Relaxed structures from a DFT study of an adlayer of atomic O on Si-terminated TiSi(210) (axes b < c < a)

They can include metastable forms and reference structures, such as a clean host or a free molecule. Learned potentials proposed many of the starting structures, and made any amorphous part.

A slab (O17Si32Ti32), relaxed in rev-vdW-DF2 with the first 36 atoms held:
81
Lattice="10.9641 0 0 -4.5495 8.8918 0 0 0 22.5" pbc="T T F"
Si -0.157 1.901 6
Si 4.657 3.206 6
Si -2.432 6.347 6
Si 2.382 7.652 6
Ti 2.087 3.151 6.142
Ti 6.984 4.295 6.142
Ti -0.188 7.597 6.142
Ti 4.709 8.741 6.142
Ti 1.447 0.019 6.636
Ti 6.344 1.162 6.636
Ti -0.828 4.465 6.636
Ti 4.069 5.608 6.636
Si 3.774 1.107 6.778
Si 8.588 2.413 6.778
Si 1.499 5.553 6.778
Si 6.313 6.859 6.778
Si 8.401 0.67 8.426
Si 2.251 1.975 8.426
Si 6.126 5.116 8.426
Si -0.024 6.421 8.426
Ti -0.319 1.92 8.568
Ti 4.578 3.064 8.568
Ti -2.594 6.366 8.568
Ti 2.303 7.51 8.568
Ti 7.73 3.234 9.062
Ti 1.663 4.377 9.062
Ti 5.455 7.68 9.062
Ti -0.612 8.823 9.062
Si 6.182 1.181 9.204
Si -0.907 4.322 9.204
Si 3.907 5.627 9.204
Si -3.182 8.768 9.204
Si -0.155 0.744 10.852
Si 3.72 3.885 10.852
Si -2.43 5.19 10.852
Si 1.445 8.331 10.852
Ti 2.217 1.833 10.906
Ti 5.986 5.144 10.948
Ti -0.057 6.275 10.926
Ti 8.253 0.693 10.987
Ti 5.302 1.962 11.514
Ti -0.792 3.172 11.503
Ti -3.03 7.624 11.548
Ti 3.057 6.397 11.577
Si 5.353 7.5 11.612
Si -0.805 8.838 11.612
Si 7.587 3.084 11.708
Si 1.48 4.36 11.681
Si 1.146 2.351 13.088
Si -1.048 6.895 13.087
Si 5.788 4.015 13.204
Si 3.674 8.316 13.193
Ti 10.487 0.43 13.486
O 5.662 1.513 13.54
Ti 3.277 3.63 13.466
O -1.081 3.746 13.477
O -3.326 8.228 13.529
Ti 1.052 8.328 13.455
Ti 8.163 4.897 13.629
Ti 2.82 0.393 14.083
Ti 5.329 6.44 14.092
Ti 0.523 4.892 14.22
Ti 7.443 1.99 14.493
O -1.229 5.959 14.474
Si 2.892 6.07 14.493
O 2.77 8.885 14.513
O 1.358 6.673 14.58
O 9.405 1.557 14.804
O 3.494 2.209 14.862
O 2.37 4.542 14.902
O 7.159 6.088 14.906
Si -1.205 3.117 15.048
Si 4.951 1.563 15.11
O 0.01 8.885 15.11
Si -3.552 7.679 15.165
O 5.876 8.178 15.179
O 8.232 3.65 15.286
O 4.12 6.337 15.508
O 0.035 3.805 15.753
O -2.398 8.544 15.802
O 6.199 2.126 15.923

A slab (O17Si32Ti32), relaxed in rev-vdW-DF2 with the first 36 atoms held:
81
Lattice="10.9641 0 0 -4.5495 8.8918 0 0 0 22.5" pbc="T T F"
Si -0.157 1.901 6
Si 4.657 3.206 6
Si -2.432 6.347 6
Si 2.382 7.652 6
Ti 2.087 3.151 6.142
Ti 6.984 4.295 6.142
Ti -0.188 7.597 6.142
Ti 4.709 8.741 6.142
Ti 1.447 0.019 6.636
Ti 6.344 1.162 6.636
Ti -0.828 4.465 6.636
Ti 4.069 5.608 6.636
Si 3.774 1.107 6.778
Si 8.588 2.413 6.778
Si 1.499 5.553 6.778
Si 6.313 6.859 6.778
Si 8.401 0.67 8.426
Si 2.251 1.975 8.426
Si 6.126 5.116 8.426
Si -0.024 6.421 8.426
Ti -0.319 1.92 8.568
Ti 4.578 3.064 8.568
Ti -2.594 6.366 8.568
Ti 2.303 7.51 8.568
Ti 7.73 3.234 9.062
Ti 1.663 4.377 9.062
Ti 5.455 7.68 9.062
Ti -0.612 8.823 9.062
Si 6.182 1.181 9.204
Si -0.907 4.322 9.204
Si 3.907 5.627 9.204
Si -3.182 8.768 9.204
Si -0.155 0.744 10.852
Si 3.72 3.885 10.852
Si -2.43 5.19 10.852
Si 1.445 8.331 10.852
Ti 8.23 0.646 11.029
Ti 2.164 1.856 11.002
Ti 5.968 5.133 10.995
Ti -0.114 6.299 10.982
Ti 5.324 2.009 11.445
Ti -0.704 3.176 11.43
Ti 3.046 6.453 11.475
Ti -2.983 7.557 11.524
Si 1.479 4.401 11.556
Si 5.347 7.534 11.622
Si 3.743 0.011 11.712
Si 7.754 3.073 11.729
Si 6.045 3.963 13.22
Si 1.156 2.785 13.29
Ti 3.513 4.005 13.315
Ti -2.345 5.136 13.399
Si -0.53 7.178 13.375
Ti 1.275 8.875 13.361
Si 8.73 0.381 13.542
O 3.151 6.008 13.515
O -3.263 7.053 13.528
Ti 3.082 1.244 13.94
Ti 1.154 5.455 13.877
O 6.297 2.262 14.001
O 5.593 8.522 14.176
Ti 5.907 6.452 14.404
O 2.979 8.429 14.52
O 6.848 4.614 14.62
O 8.948 1.656 14.671
Ti 0.095 1.225 14.925
O 3.895 2.847 14.965
Si 3.101 6.848 15.008
O -1.23 6.951 14.953
O 4.774 0.517 15.062
Si -2.731 7.543 15.076
O 1.825 0.281 15.166
O -1.735 4.247 15.238
Ti 7.8 3.004 15.292
Si -0.1 3.907 15.295
Si 5.271 2.034 15.367
O 1.713 6.287 15.553
O 4.503 6.457 15.659
O 7.079 6.87 15.93
O 0.051 2.545 16.22
O 6.358 2.451 16.478

A slab (O17Si32Ti32), relaxed in rev-vdW-DF2 with the first 36 atoms held:
81
Lattice="10.9641 0 0 -4.5495 8.8918 0 0 0 22.5" pbc="T T F"
Si -0.157 1.901 6
Si 4.657 3.206 6
Si -2.432 6.347 6
Si 2.382 7.652 6
Ti 2.087 3.151 6.142
Ti 6.984 4.295 6.142
Ti -0.188 7.597 6.142
Ti 4.709 8.741 6.142
Ti 1.447 0.019 6.636
Ti 6.344 1.162 6.636
Ti -0.828 4.465 6.636
Ti 4.069 5.608 6.636
Si 3.774 1.107 6.778
Si 8.588 2.413 6.778
Si 1.499 5.553 6.778
Si 6.313 6.859 6.778
Si 8.401 0.67 8.426
Si 2.251 1.975 8.426
Si 6.126 5.116 8.426
Si -0.024 6.421 8.426
Ti -0.319 1.92 8.568
Ti 4.578 3.064 8.568
Ti -2.594 6.366 8.568
Ti 2.303 7.51 8.568
Ti 7.73 3.234 9.062
Ti 1.663 4.377 9.062
Ti 5.455 7.68 9.062
Ti -0.612 8.823 9.062
Si 6.182 1.181 9.204
Si -0.907 4.322 9.204
Si 3.907 5.627 9.204
Si -3.182 8.768 9.204
Si -0.155 0.744 10.852
Si 3.72 3.885 10.852
Si -2.43 5.19 10.852
Si 1.445 8.331 10.852
Ti 5.984 5.107 10.864
Ti 8.262 0.714 11.033
Ti 2.211 1.803 10.987
Ti -0.101 6.251 11.017
Ti 3.023 6.434 11.39
Ti -0.787 3.217 11.506
Ti 5.367 1.917 11.591
Si 7.589 3.158 11.636
Ti -3.044 7.655 11.627
Si 1.506 4.4 11.679
Si 5.352 7.401 11.651
Si -0.769 8.764 11.707
O 8.442 0.609 13.072
Si 1.04 2.595 13.155
Si 5.928 4.186 13.177
Ti 10.481 0.605 13.337
Ti 8.285 5.022 13.443
Si -1.092 7.002 13.376
O 5.943 1.107 13.484
Si 3.818 7.794 13.49
Ti 3.397 3.718 13.551
O -3.561 8.256 13.744
Ti 1.139 7.992 13.786
Ti 2.586 0.824 13.865
Ti 7.627 2.161 14.023
Ti 0.626 4.993 14.088
O 3.89 5.649 14.078
O 6.403 5.39 14.353
O 3.87 2.13 14.651
Si -1.019 3.257 14.782
O 9.675 1.65 14.887
O 8.383 3.76 14.936
O -2.062 6.524 14.858
Si 5.277 1.414 15.039
O 1.553 6.494 15.011
O 2.357 4.141 15.224
Ti 5.318 6.554 15.341
Si -3.017 7.793 15.316
Si 2.872 5.647 15.443
O 0.574 8.762 15.447
O 6.501 2.256 15.618
O 2.33 0.235 15.678
O -0.129 4.244 15.672
O 6.652 7.453 16.209
O 3.938 6.135 16.547

A slab (O17Si32Ti32), relaxed in rev-vdW-DF2 with the first 36 atoms held:
81
Lattice="10.9641 0 0 -4.5495 8.8918 0 0 0 22.5" pbc="T T F"
Si -0.157 1.901 6
Si 4.657 3.206 6
Si -2.432 6.347 6
Si 2.382 7.652 6
Ti 2.087 3.151 6.142
Ti 6.984 4.295 6.142
Ti -0.188 7.597 6.142
Ti 4.709 8.741 6.142
Ti 1.447 0.019 6.636
Ti 6.344 1.162 6.636
Ti -0.828 4.465 6.636
Ti 4.069 5.608 6.636
Si 3.774 1.107 6.778
Si 8.588 2.413 6.778
Si 1.499 5.553 6.778
Si 6.313 6.859 6.778
Si 8.401 0.67 8.426
Si 2.251 1.975 8.426
Si 6.126 5.116 8.426
Si -0.024 6.421 8.426
Ti -0.319 1.92 8.568
Ti 4.578 3.064 8.568
Ti -2.594 6.366 8.568
Ti 2.303 7.51 8.568
Ti 7.73 3.234 9.062
Ti 1.663 4.377 9.062
Ti 5.455 7.68 9.062
Ti -0.612 8.823 9.062
Si 6.182 1.181 9.204
Si -0.907 4.322 9.204
Si 3.907 5.627 9.204
Si -3.182 8.768 9.204
Si -0.155 0.744 10.852
Si 3.72 3.885 10.852
Si -2.43 5.19 10.852
Si 1.445 8.331 10.852
Ti 8.282 0.641 10.894
Ti 2.185 1.867 10.927
Ti 5.983 5.036 11.007
Ti -0.107 6.314 10.967
Ti 5.326 2.002 11.418
Ti -0.746 3.172 11.483
Si 3.741 0 11.607
Si 7.694 2.99 11.621
Ti 3.057 6.427 11.604
Ti -3.033 7.636 11.565
Si 1.469 4.407 11.682
Si 5.394 7.465 11.656
Si 3.614 8.438 13.122
Si 1.166 2.37 13.154
Si 6.013 3.875 13.227
Si -1.151 7.012 13.15
Ti 10.43 0.492 13.458
O -1.005 3.661 13.507
Ti 3.227 3.855 13.509
Ti 8.282 4.818 13.521
Ti 0.98 8.376 13.453
O 5.646 2.124 13.603
Ti 2.853 0.557 14.021
Ti 5.246 6.452 14.154
Ti 0.513 4.935 14.257
O 7.213 0.238 14.351
O 4.959 4.418 14.413
O -1.205 5.938 14.457
Si 2.773 6.303 14.482
Si -3.354 7.627 14.536
O 7.162 6.041 14.647
O 1.212 6.806 14.627
Ti 7.436 2.143 14.765
O 9.393 1.543 14.935
O 3.369 2.362 14.925
O 6.077 8.151 14.899
O 4.621 0.271 15.009
O 2.342 4.756 14.955
Si -1.122 3.09 15.106
Si 4.874 1.858 15.176
O 8.359 3.729 15.381
O 3.969 6.737 15.483
O -2.372 8.475 15.488
O 0.121 3.806 15.777
O 6.123 2.261 16.093

A slab (O19Si32Ti32), relaxed in rev-vdW-DF2 with the first 36 atoms held:
83
Lattice="10.9641 0 0 -4.5495 8.8918 0 0 0 22.5" pbc="T T F"
Si -0.157 1.901 6
Si 4.657 3.206 6
Si -2.432 6.347 6
Si 2.382 7.652 6
Ti 2.087 3.151 6.142
Ti 6.984 4.295 6.142
Ti -0.188 7.597 6.142
Ti 4.709 8.741 6.142
Ti 1.447 0.019 6.636
Ti 6.344 1.162 6.636
Ti -0.828 4.465 6.636
Ti 4.069 5.608 6.636
Si 3.774 1.107 6.778
Si 8.588 2.413 6.778
Si 1.499 5.553 6.778
Si 6.313 6.859 6.778
Si 8.401 0.67 8.426
Si 2.251 1.975 8.426
Si 6.126 5.116 8.426
Si -0.024 6.421 8.426
Ti -0.319 1.92 8.568
Ti 4.578 3.064 8.568
Ti -2.594 6.366 8.568
Ti 2.303 7.51 8.568
Ti 7.73 3.234 9.062
Ti 1.663 4.377 9.062
Ti 5.455 7.68 9.062
Ti -0.612 8.823 9.062
Si 6.182 1.181 9.204
Si -0.907 4.322 9.204
Si 3.907 5.627 9.204
Si -3.182 8.768 9.204
Si -0.155 0.744 10.852
Si 3.72 3.885 10.852
Si -2.43 5.19 10.852
Si 1.445 8.331 10.852
Ti 6 5.141 10.81
Ti 8.263 0.697 11.05
Ti -0.11 6.256 11.016
Ti 2.163 1.853 11.052
Ti -0.775 3.159 11.42
Ti 5.346 1.947 11.609
Si 7.588 3.115 11.59
Ti 3.08 6.452 11.587
Si 5.386 7.458 11.578
Ti -2.98 7.565 11.56
Si -0.772 8.858 11.625
Si 1.453 4.398 11.723
Si 5.648 4.208 12.982
O 8.839 0.784 13.208
Si -1.016 7.097 13.199
Si 0.917 2.532 13.292
Ti 8.094 5.001 13.322
Ti -0.024 0.161 13.423
O 7.309 6.953 13.548
Si 3.873 8.041 13.512
O 6.049 1.451 13.634
Ti 3.187 3.809 13.557
Ti 1.183 8.228 13.561
Ti 2.896 0.822 13.9
O 3.786 5.784 14.02
O 8.569 3.214 14.284
Ti 0.429 5.087 14.281
O 6.27 4.658 14.509
O 5.208 7.803 14.593
O 3.819 2.42 14.805
O -1.605 6.347 14.775
O 2.859 8.525 14.826
Si -0.876 2.803 14.899
Ti 7.854 1.495 14.983
O 1.371 6.658 14.975
O -3.018 8.88 15.009
O 4.502 0.091 15.101
Si 5.181 1.575 15.083
Si -2.97 7.254 15.059
O 2.135 4.378 15.192
Si 2.76 5.872 15.373
Ti 5.451 6.162 15.437
O -0.399 4.141 15.661
O 9.509 1.543 15.808
O 6.385 1.965 16.081
O 7.057 6.639 16.226
O 3.899 6.094 16.506

A slab (O19Si32Ti32), relaxed in rev-vdW-DF2 with the first 36 atoms held:
83
Lattice="10.9641 0 0 -4.5495 8.8918 0 0 0 22.5" pbc="T T F"
Si -0.157 1.901 6
Si 4.657 3.206 6
Si -2.432 6.347 6
Si 2.382 7.652 6
Ti 2.087 3.151 6.142
Ti 6.984 4.295 6.142
Ti -0.188 7.597 6.142
Ti 4.709 8.741 6.142
Ti 1.447 0.019 6.636
Ti 6.344 1.162 6.636
Ti -0.828 4.465 6.636
Ti 4.069 5.608 6.636
Si 3.774 1.107 6.778
Si 8.588 2.413 6.778
Si 1.499 5.553 6.778
Si 6.313 6.859 6.778
Si 8.401 0.67 8.426
Si 2.251 1.975 8.426
Si 6.126 5.116 8.426
Si -0.024 6.421 8.426
Ti -0.319 1.92 8.568
Ti 4.578 3.064 8.568
Ti -2.594 6.366 8.568
Ti 2.303 7.51 8.568
Ti 7.73 3.234 9.062
Ti 1.663 4.377 9.062
Ti 5.455 7.68 9.062
Ti -0.612 8.823 9.062
Si 6.182 1.181 9.204
Si -0.907 4.322 9.204
Si 3.907 5.627 9.204
Si -3.182 8.768 9.204
Si -0.155 0.744 10.852
Si 3.72 3.885 10.852
Si -2.43 5.19 10.852
Si 1.445 8.331 10.852
Ti 6.018 5.204 10.85
Ti -0.089 6.301 10.919
Ti 2.18 1.835 10.982
Ti 8.238 0.704 11.067
Ti -0.768 3.13 11.458
Ti 3.075 6.436 11.476
Ti -3.061 7.579 11.454
Ti 5.327 1.893 11.566
Si 5.368 7.5 11.562
Si -0.819 8.796 11.646
Si 7.593 3.131 11.694
Si 1.446 4.441 11.773
Si 5.498 3.989 12.837
Si 1.234 2.489 13.148
Si -1.22 6.76 13.102
Ti 10.64 0.463 13.334
O 8.527 0.7 13.282
Si 3.775 7.874 13.405
Ti 0.933 8.058 13.531
O -0.506 2.64 13.694
O 5.957 1.245 13.778
Ti 3.163 3.786 13.824
Ti 7.752 4.682 13.819
Ti 2.823 0.608 13.942
O 3.629 5.891 13.922
Si -3.381 7.446 13.908
O -1.376 5.327 14.069
O 5.25 7.708 14.332
Ti 0.492 4.7 14.462
O 5.738 4.223 14.556
O -3.371 8.883 14.776
O 3.695 2.258 14.93
O 8.208 3.125 14.912
O 1.026 6.501 14.92
O 2.795 8.052 14.871
O 7.238 6.244 15.024
Ti 7.663 1.162 15.096
O -0.231 8.806 15.14
Si 5.037 1.379 15.191
Ti 5.296 6.006 15.183
Si -1.2 2.715 15.289
Si 2.636 6.224 15.339
O 2.246 4.566 15.394
O 9.458 1.215 15.805
O -0.237 3.769 15.976
O 6.235 1.561 16.257
O 3.914 6.27 16.402

A slab (O19Si32Ti32), relaxed in rev-vdW-DF2 with the first 36 atoms held:
83
Lattice="10.9641 0 0 -4.5495 8.8918 0 0 0 22.5" pbc="T T F"
Si -0.157 1.901 6
Si 4.657 3.206 6
Si -2.432 6.347 6
Si 2.382 7.652 6
Ti 2.087 3.151 6.142
Ti 6.984 4.295 6.142
Ti -0.188 7.597 6.142
Ti 4.709 8.741 6.142
Ti 1.447 0.019 6.636
Ti 6.344 1.162 6.636
Ti -0.828 4.465 6.636
Ti 4.069 5.608 6.636
Si 3.774 1.107 6.778
Si 8.588 2.413 6.778
Si 1.499 5.553 6.778
Si 6.313 6.859 6.778
Si 8.401 0.67 8.426
Si 2.251 1.975 8.426
Si 6.126 5.116 8.426
Si -0.024 6.421 8.426
Ti -0.319 1.92 8.568
Ti 4.578 3.064 8.568
Ti -2.594 6.366 8.568
Ti 2.303 7.51 8.568
Ti 7.73 3.234 9.062
Ti 1.663 4.377 9.062
Ti 5.455 7.68 9.062
Ti -0.612 8.823 9.062
Si 6.182 1.181 9.204
Si -0.907 4.322 9.204
Si 3.907 5.627 9.204
Si -3.182 8.768 9.204
Si -0.155 0.744 10.852
Si 3.72 3.885 10.852
Si -2.43 5.19 10.852
Si 1.445 8.331 10.852
Ti 5.98 5.097 10.878
Ti 2.154 1.861 11.031
Ti -0.111 6.275 11.018
Ti 8.271 0.625 11.129
Ti -0.716 3.152 11.391
Ti -2.957 7.6 11.37
Ti 3.092 6.46 11.49
Ti 5.36 1.983 11.617
Si 7.661 3.066 11.588
Si 5.49 7.456 11.625
Si -0.781 8.857 11.614
Si 1.479 4.424 11.696
Si 5.913 4.228 13.149
Si -1.233 7.053 13.159
O 8.73 0.832 13.306
Si 0.999 2.62 13.254
Ti 8.312 4.819 13.412
Ti -0.029 0.338 13.504
Si 3.948 8.039 13.463
Ti 3.283 4.047 13.586
O 3.372 6.317 13.597
Ti 0.915 8.281 13.573
O 5.93 1.453 13.654
Ti 2.777 0.738 13.87
O 7.062 6.024 14.34
Ti 0.469 4.918 14.426
O 8.649 3.164 14.493
O 5.273 7.807 14.531
O 5.095 4.57 14.62
O 3.615 2.418 14.704
O 2.771 8.327 14.726
O -1.551 6.232 14.914
O 1.017 6.75 14.922
O -3.089 8.55 14.86
Ti 7.723 1.521 15.012
O 4.361 0.16 15.131
Si 5.011 1.659 15.068
Si -0.828 2.454 15.055
O 2.29 4.784 15.122
Si 2.625 6.46 15.168
Si -2.981 6.967 15.345
Ti 5.49 6.256 15.597
O -0.148 3.776 15.742
O 9.227 1.383 16.019
O 6.222 2.014 16.073
O 3.79 6.474 16.315
O 7.009 6.733 16.644

A slab (O21Si32Ti32), relaxed in rev-vdW-DF2 with the first 36 atoms held:
85
Lattice="10.9641 0 0 -4.5495 8.8918 0 0 0 22.5" pbc="T T F"
Si -0.157 1.901 6
Si 4.657 3.206 6
Si -2.432 6.347 6
Si 2.382 7.652 6
Ti 2.087 3.151 6.142
Ti 6.984 4.295 6.142
Ti -0.188 7.597 6.142
Ti 4.709 8.741 6.142
Ti 1.447 0.019 6.636
Ti 6.344 1.162 6.636
Ti -0.828 4.465 6.636
Ti 4.069 5.608 6.636
Si 3.774 1.107 6.778
Si 8.588 2.413 6.778
Si 1.499 5.553 6.778
Si 6.313 6.859 6.778
Si 8.401 0.67 8.426
Si 2.251 1.975 8.426
Si 6.126 5.116 8.426
Si -0.024 6.421 8.426
Ti -0.319 1.92 8.568
Ti 4.578 3.064 8.568
Ti -2.594 6.366 8.568
Ti 2.303 7.51 8.568
Ti 7.73 3.234 9.062
Ti 1.663 4.377 9.062
Ti 5.455 7.68 9.062
Ti -0.612 8.823 9.062
Si 6.182 1.181 9.204
Si -0.907 4.322 9.204
Si 3.907 5.627 9.204
Si -3.182 8.768 9.204
Si -0.155 0.744 10.852
Si 3.72 3.885 10.852
Si -2.43 5.19 10.852
Si 1.445 8.331 10.852
Ti 2.14 1.887 10.941
Ti 5.992 5.116 10.91
Ti -0.103 6.316 10.925
Ti 8.269 0.693 11.055
Ti 3.101 6.477 11.449
Ti 5.34 1.976 11.507
Ti -0.747 3.166 11.451
Si 5.432 7.457 11.525
Ti -3.019 7.56 11.455
Si 7.643 3.115 11.65
Si 1.492 4.439 11.714
Si -0.87 8.889 11.703
Si 5.744 4.045 13.143
Si -1.062 6.793 13.146
Si 1.127 2.153 13.182
O 8.987 0.744 13.279
Si 3.733 7.989 13.313
O 5.575 1.439 13.493
Ti 7.953 4.923 13.508
Ti 0.949 8.199 13.516
O -0.415 2.878 13.614
Ti 3.159 3.521 13.556
O -2.909 7.247 13.746
Ti 7.451 1.824 14.086
O 5.193 7.45 14.061
O -1.212 5.488 14.184
O 0.972 0.856 14.32
Ti 0.611 4.685 14.256
Ti 2.925 0.045 14.489
O 2.723 8.607 14.525
O 4.861 4.073 14.63
O 8.396 3.377 14.721
O 1.134 6.558 14.738
Ti 10.332 0.154 14.927
O 3.433 1.98 14.896
Si 2.732 6.212 14.877
O 2.396 4.57 14.967
Si 5.019 1.582 15.114
Si -1.106 2.945 15.243
Ti 5.313 5.875 15.192
O 0.176 8.872 15.272
O 7.248 5.485 15.451
Si -3.173 7.014 15.496
O 6.39 2.079 15.746
O 9.58 1.495 15.915
O -0.025 3.892 15.9
O -1.918 7.816 16.025
O 3.787 6.392 16.125
O 6.438 7.735 16.103

A slab (O21Si32Ti32), relaxed in rev-vdW-DF2 with the first 36 atoms held:
85
Lattice="10.9641 0 0 -4.5495 8.8918 0 0 0 22.5" pbc="T T F"
Si -0.157 1.901 6
Si 4.657 3.206 6
Si -2.432 6.347 6
Si 2.382 7.652 6
Ti 2.087 3.151 6.142
Ti 6.984 4.295 6.142
Ti -0.188 7.597 6.142
Ti 4.709 8.741 6.142
Ti 1.447 0.019 6.636
Ti 6.344 1.162 6.636
Ti -0.828 4.465 6.636
Ti 4.069 5.608 6.636
Si 3.774 1.107 6.778
Si 8.588 2.413 6.778
Si 1.499 5.553 6.778
Si 6.313 6.859 6.778
Si 8.401 0.67 8.426
Si 2.251 1.975 8.426
Si 6.126 5.116 8.426
Si -0.024 6.421 8.426
Ti -0.319 1.92 8.568
Ti 4.578 3.064 8.568
Ti -2.594 6.366 8.568
Ti 2.303 7.51 8.568
Ti 7.73 3.234 9.062
Ti 1.663 4.377 9.062
Ti 5.455 7.68 9.062
Ti -0.612 8.823 9.062
Si 6.182 1.181 9.204
Si -0.907 4.322 9.204
Si 3.907 5.627 9.204
Si -3.182 8.768 9.204
Si -0.155 0.744 10.852
Si 3.72 3.885 10.852
Si -2.43 5.19 10.852
Si 1.445 8.331 10.852
Ti 8.261 0.659 10.99
Ti 2.119 1.909 10.989
Ti 5.976 5.077 11.012
Ti -0.163 6.314 11.03
Ti 5.348 1.982 11.358
Ti -0.682 3.182 11.436
Si 7.723 3.066 11.519
Ti -2.96 7.602 11.459
Si 5.485 7.487 11.586
Si 3.748 0.066 11.687
Si 1.503 4.498 11.715
Ti 3.19 6.52 11.699
O 8.539 1.167 13.053
Si 6.052 3.656 13.086
Si -1.021 6.988 13.233
Si 1.166 2.272 13.269
Si 3.869 8.385 13.348
Ti 8.202 4.718 13.423
O 5.887 1.833 13.512
Ti 3.217 3.754 13.503
Ti 1.079 8.396 13.556
O -0.4 3.024 13.668
O -2.646 7.734 13.684
Ti 5.364 6.043 13.992
O 5.448 8.147 14.042
Ti 0.654 4.894 14.309
O 5.05 3.891 14.48
O -1.376 5.856 14.535
Ti 3.053 0.313 14.592
O 1.06 1.151 14.613
Si 2.927 6.242 14.608
Ti 7.656 1.813 14.749
O 1.333 6.734 14.693
O 2.903 8.726 14.707
O 7.152 5.744 14.765
O 3.406 2.235 14.938
O 8.526 3.544 15.004
O 2.441 4.683 15.011
O 4.874 0.408 15.131
Si 5.044 2.115 15.066
Si -0.946 3.012 15.317
Si -2.765 6.932 15.292
Ti 10.736 0.095 15.47
O 4.269 6.398 15.516
O 9.552 1.544 15.895
O -1.649 7.968 15.943
O 6.36 2.257 16.007
O 0.12 3.981 15.954
O 6.976 7.632 16.285

A slab (O21Si32Ti32), relaxed in rev-vdW-DF2 with the first 36 atoms held:
85
Lattice="10.9641 0 0 -4.5495 8.8918 0 0 0 22.5" pbc="T T F"
Si -0.157 1.901 6
Si 4.657 3.206 6
Si -2.432 6.347 6
Si 2.382 7.652 6
Ti 2.087 3.151 6.142
Ti 6.984 4.295 6.142
Ti -0.188 7.597 6.142
Ti 4.709 8.741 6.142
Ti 1.447 0.019 6.636
Ti 6.344 1.162 6.636
Ti -0.828 4.465 6.636
Ti 4.069 5.608 6.636
Si 3.774 1.107 6.778
Si 8.588 2.413 6.778
Si 1.499 5.553 6.778
Si 6.313 6.859 6.778
Si 8.401 0.67 8.426
Si 2.251 1.975 8.426
Si 6.126 5.116 8.426
Si -0.024 6.421 8.426
Ti -0.319 1.92 8.568
Ti 4.578 3.064 8.568
Ti -2.594 6.366 8.568
Ti 2.303 7.51 8.568
Ti 7.73 3.234 9.062
Ti 1.663 4.377 9.062
Ti 5.455 7.68 9.062
Ti -0.612 8.823 9.062
Si 6.182 1.181 9.204
Si -0.907 4.322 9.204
Si 3.907 5.627 9.204
Si -3.182 8.768 9.204
Si -0.155 0.744 10.852
Si 3.72 3.885 10.852
Si -2.43 5.19 10.852
Si 1.445 8.331 10.852
Ti 8.259 0.668 10.995
Ti 2.117 1.912 10.974
Ti 5.976 5.083 11.021
Ti -0.151 6.335 10.973
Ti 5.34 1.971 11.357
Ti -0.694 3.177 11.438
Si 7.709 3.079 11.539
Ti -2.969 7.595 11.463
Si 5.475 7.489 11.587
Si 3.725 0.071 11.711
Si 1.491 4.496 11.707
Ti 3.186 6.507 11.692
O 8.517 1.145 13.053
Si 6.005 3.64 13.101
Si -1.009 6.937 13.218
Si 1.16 2.232 13.256
Si 3.832 8.359 13.346
Ti 8.116 4.772 13.418
O 5.852 1.781 13.519
Ti 3.208 3.71 13.496
O -0.405 2.981 13.649
Ti 1.06 8.366 13.557
O -2.673 7.626 13.715
Ti 5.334 6.016 13.997
O 5.42 8.121 14.032
Ti 0.68 4.826 14.27
O -1.214 5.655 14.299
O 5.01 3.845 14.501
Ti 3.047 0.219 14.581
O 1.046 1.089 14.578
Si 2.923 6.19 14.641
Ti 7.619 1.817 14.73
O 1.333 6.684 14.66
O 2.88 8.713 14.707
O 3.376 2.156 14.897
O 7.131 5.732 14.908
O 8.483 3.557 14.951
O 2.454 4.629 15.029
Si 5.01 2.052 15.068
O 4.845 0.34 15.167
Si -0.99 3.054 15.283
Ti 10.632 0.173 15.428
Si -2.971 7.028 15.384
O 4.259 6.382 15.544
O 9.484 1.596 15.888
O 0.127 3.944 15.938
O 6.33 2.215 16.005
O -1.663 7.791 15.951
O 6.861 7.775 16.361

A slab (O21Si32Ti32), relaxed in rev-vdW-DF2 with the first 36 atoms held:
85
Lattice="10.9641 0 0 -4.5495 8.8918 0 0 0 22.5" pbc="T T F"
Si -0.157 1.901 6
Si 4.657 3.206 6
Si -2.432 6.347 6
Si 2.382 7.652 6
Ti 2.087 3.151 6.142
Ti 6.984 4.295 6.142
Ti -0.188 7.597 6.142
Ti 4.709 8.741 6.142
Ti 1.447 0.019 6.636
Ti 6.344 1.162 6.636
Ti -0.828 4.465 6.636
Ti 4.069 5.608 6.636
Si 3.774 1.107 6.778
Si 8.588 2.413 6.778
Si 1.499 5.553 6.778
Si 6.313 6.859 6.778
Si 8.401 0.67 8.426
Si 2.251 1.975 8.426
Si 6.126 5.116 8.426
Si -0.024 6.421 8.426
Ti -0.319 1.92 8.568
Ti 4.578 3.064 8.568
Ti -2.594 6.366 8.568
Ti 2.303 7.51 8.568
Ti 7.73 3.234 9.062
Ti 1.663 4.377 9.062
Ti 5.455 7.68 9.062
Ti -0.612 8.823 9.062
Si 6.182 1.181 9.204
Si -0.907 4.322 9.204
Si 3.907 5.627 9.204
Si -3.182 8.768 9.204
Si -0.155 0.744 10.852
Si 3.72 3.885 10.852
Si -2.43 5.19 10.852
Si 1.445 8.331 10.852
Ti 8.261 0.658 10.99
Ti 2.119 1.91 10.989
Ti 5.976 5.077 11.012
Ti -0.163 6.314 11.03
Ti 5.348 1.982 11.358
Ti -0.682 3.181 11.435
Si 7.723 3.066 11.519
Ti -2.96 7.602 11.459
Si 5.485 7.487 11.586
Si 3.748 0.067 11.687
Si 1.503 4.499 11.715
Ti 3.19 6.52 11.698
O 8.538 1.167 13.053
Si 6.052 3.657 13.086
Si -1.02 6.989 13.233
Si 1.166 2.273 13.269
Si 3.869 8.384 13.347
Ti 8.201 4.719 13.422
O 5.887 1.834 13.511
Ti 3.217 3.755 13.503
Ti 1.08 8.396 13.555
O -0.399 3.026 13.667
O -2.645 7.734 13.684
Ti 5.364 6.043 13.992
O 5.449 8.147 14.041
Ti 0.655 4.895 14.31
O 5.051 3.891 14.48
O -1.376 5.856 14.535
Ti 3.054 0.313 14.592
O 1.059 1.151 14.613
Si 2.927 6.243 14.61
Ti 7.656 1.811 14.749
O 1.333 6.734 14.692
O 2.904 8.725 14.707
O 7.152 5.744 14.765
O 3.407 2.235 14.936
O 8.526 3.544 15.001
O 2.442 4.683 15.012
O 4.875 0.408 15.131
Si 5.045 2.115 15.066
Si -0.947 3.011 15.316
Si -2.763 6.932 15.292
Ti 10.737 0.094 15.47
O 4.27 6.399 15.517
O 9.551 1.543 15.893
O -1.647 7.967 15.943
O 6.362 2.257 16.006
O 0.119 3.981 15.954
O 6.978 7.632 16.285
